Relaxed structures from a DFT study of a Ge dangling bond (backed by two Si and one Ge) near the interface of SiO2 on relaxed Si0.75Ge0.25(001)

They can include metastable forms and reference structures, such as a clean host or a free molecule. Learned potentials proposed many of the starting structures, and made any amorphous part.

A reaction's end (Ge24H5O72Si112, charge +1), relaxed in HSE06:
213
Lattice="10.9898 0 0 0 10.9898 0 0.0872 0.6446 30.3031" pbc="T T T"
H 2.727 8.349 0.056
O 10.621 5.272 0.171
O 10.91 0.361 0.341
O 5.29 9.122 0.449
O 3.517 10.946 0.412
Ge 6.605 1.208 0.549
Ge 1.72 7.323 0.56
Si 4.687 4.717 0.728
Si 0.952 1.53 0.831
Si 6.566 6.266 0.751
Si 9.86 10.187 0.812
Si 9.497 4.374 0.916
Si 5.768 8.234 1.742
Si 2.734 0.408 1.809
Si 5.592 2.91 1.944
Si 2.87 5.708 1.905
Si 0.109 8.498 1.945
Si 8.198 0.213 2.063
Si 10.829 2.971 2.191
Si 8.202 5.667 2.285
Si 4.204 7.113 3.243
Si 1.538 9.834 3.244
Si 4.143 1.621 3.272
Si 1.444 4.34 3.272
Si 9.684 7.157 3.335
Si 6.941 9.673 3.283
Si 9.525 1.561 3.486
Si 6.921 4.157 3.477
Ge 5.499 0.123 4.603
Si 2.859 8.469 4.646
Ge 0.064 0.148 4.668
Si 2.8 2.98 4.661
Ge 0.051 5.701 4.672
Ge 5.499 5.656 4.682
Si 8.336 8.462 4.731
Si 8.275 2.915 4.888
Ge 6.867 1.493 6.132
Ge 1.438 1.593 6.066
Si 4.127 4.306 6.1
Si 9.681 4.327 6.124
Ge 1.458 7.105 6.062
Ge 6.944 7.051 6.076
Si 4.16 9.797 6.079
Si 9.68 9.799 6.116
Si 2.812 0.185 7.443
Si 5.54 8.448 7.435
Si 8.311 0.159 7.481
Si 5.499 2.935 7.462
Si 0.053 2.955 7.462
Si 2.793 5.688 7.456
Si 8.31 5.678 7.476
Si 0.05 8.443 7.472
Si 4.143 1.575 8.816
Si 9.663 1.579 8.8
Si 1.435 4.305 8.804
Si 6.932 4.28 8.793
Si 4.161 7.081 8.781
Si 9.649 7.077 8.817
Si 1.448 9.804 8.804
Si 6.93 9.783 8.804
Ge 5.525 5.672 10.148
Si 8.32 2.946 10.161
Si 2.808 2.962 10.167
Ge 11.009 5.653 10.174
Si 2.825 8.449 10.162
Si 8.284 8.447 10.171
Ge 0.047 11.173 10.184
Ge 5.544 11.175 10.179
Ge 1.438 7.06 11.549
Si 9.633 9.789 11.547
Ge 1.453 1.61 11.595
Ge 6.964 1.597 11.594
Si 4.154 4.302 11.553
Si 9.64 4.278 11.583
Ge 6.911 7.073 11.575
Si 4.174 9.79 11.563
Si 5.565 3.023 12.931
Si 2.804 5.651 12.929
Si 8.281 5.656 12.92
Si 10.974 8.404 12.88
Si 2.845 11.172 12.921
Si 0.043 2.973 12.981
Si 5.503 8.436 12.963
Si 8.339 11.163 12.958
Si 1.386 9.779 14.138
Si 4.28 1.563 14.239
Si 9.649 1.622 14.318
Si 1.411 4.354 14.348
Si 6.884 4.409 14.343
Si 9.652 6.989 14.261
Si 4.086 7.058 14.292
Si 6.972 9.752 14.27
Si 3 3.058 15.521
Si 8.282 3.027 15.63
Si 2.633 8.399 15.561
Si 8.336 8.376 15.619
Ge 11.017 11.111 15.607
Ge 5.695 11.195 15.649
Ge 11.032 5.735 15.798
Ge 5.503 5.846 15.762
H 2.175 2.116 16.558
Ge 3.825 10.068 16.71
Si 10.096 9.318 16.847
Si 1.919 0.492 16.986
Si 7.116 1.595 17.023
Si 0.863 7.689 16.977
Si 4.259 4.293 17.082
Si 6.919 7.258 17.13
Ge 9.759 4.127 17.17
H 10.769 3.053 17.596
O 8.339 0.972 17.939
O 7.561 6.11 18.071
O 3.248 5.061 18.151
O 6.343 8.391 18.171
H 4.008 9.68 18.165
Si 5.44 2.612 18.268
O 9.712 9.774 18.384
O 1.83 0.562 18.622
O 4.289 1.485 18.607
O 1.076 7.571 18.621
Si 8.724 5.387 18.923
Si 8.829 10.933 19.088
O 2.211 2.928 19.303
O 0.859 5.085 19.29
Si 2.9 1.494 19.437
Si 2.349 4.507 19.386
O 9.742 6.535 19.465
O 5.985 3.119 19.697
Si 0.353 6.574 19.676
Si 6.465 9.04 19.655
O 7.474 10.293 19.688
O 5.001 9.551 20.147
O 9.719 0.695 20.22
O 8.025 4.671 20.196
Si 6.58 4.185 20.743
O 2.98 4.877 20.808
O 5.523 5.399 20.846
O 6.987 7.963 20.752
O 3.768 7.367 20.883
O 3.187 1.114 20.959
O 0.757 6.875 21.197
Si 4.089 5.872 21.406
Si 4.19 8.847 21.373
Si 10.294 11.322 21.701
O 2.89 9.682 21.809
O 0.896 0.516 21.91
O 9.993 9.755 21.898
O 6.755 3.428 22.139
Si 2.471 11.222 22.115
Si 6.737 8.018 22.361
O 5.266 8.677 22.588
O 9.509 1.179 22.816
Si 0.429 6.637 22.762
O 4.001 5.82 23.007
O 6.85 6.534 22.952
O 10.116 7.499 23.105
O 7.834 8.927 23.091
O 10.92 5.151 23.155
Si 9.439 8.935 23.163
O 3.002 0.6 23.585
O 1.743 6.992 23.64
Si 6.365 3.075 23.664
O 5.022 2.205 23.752
Si 9.093 1.844 24.229
O 7.525 2.152 24.261
Si 3.087 6.317 24.253
O 9.925 3.189 24.415
Si 7.04 5.866 24.415
O 6.216 4.472 24.471
Si 10.036 4.777 24.466
Si 3.951 1.388 24.639
O 8.596 5.499 24.553
O 9.847 9.533 24.566
O 3.899 7.391 25.141
O 2.768 5.035 25.157
O 3.042 2.457 25.422
O 9.386 0.907 25.497
O 6.483 6.932 25.506
O 4.652 11.424 25.749
O 10.819 5.202 25.803
Si 10.051 10.477 25.818
O 0.656 10.622 26.018
Si 3.15 3.865 26.186
Si 5.121 7.515 26.205
O 5.212 9.055 26.687
O 4.592 4.069 26.882
O 9.386 9.827 27.14
Si 4.485 10.459 27.055
O 2.902 10.253 27.306
O 2.142 3.868 27.417
Si 10.562 5.125 27.387
Si 1.42 10.841 27.423
O 4.86 6.602 27.511
O 9.069 5.646 27.74
O 1.332 1.411 27.766
O 10.699 3.599 27.956
Si 5.13 5.084 28.014
O 6.695 4.714 28.149
O 0.658 6.128 28.064
Si 1.159 2.925 28.251
O 0.613 10.004 28.546
O 5.057 11.076 28.457
Si 10.046 9.527 28.581
Si 7.939 5.434 28.868
O 10.083 7.979 28.983
Si 0.301 6.971 29.402
O 4.429 4.94 29.466
O 7.371 6.812 29.545
H 7.412 2.392 29.627
O 9.236 10.316 29.729
O 1.536 2.992 29.812
O 8.556 4.487 30.046
Si 5.068 11.216 30.094
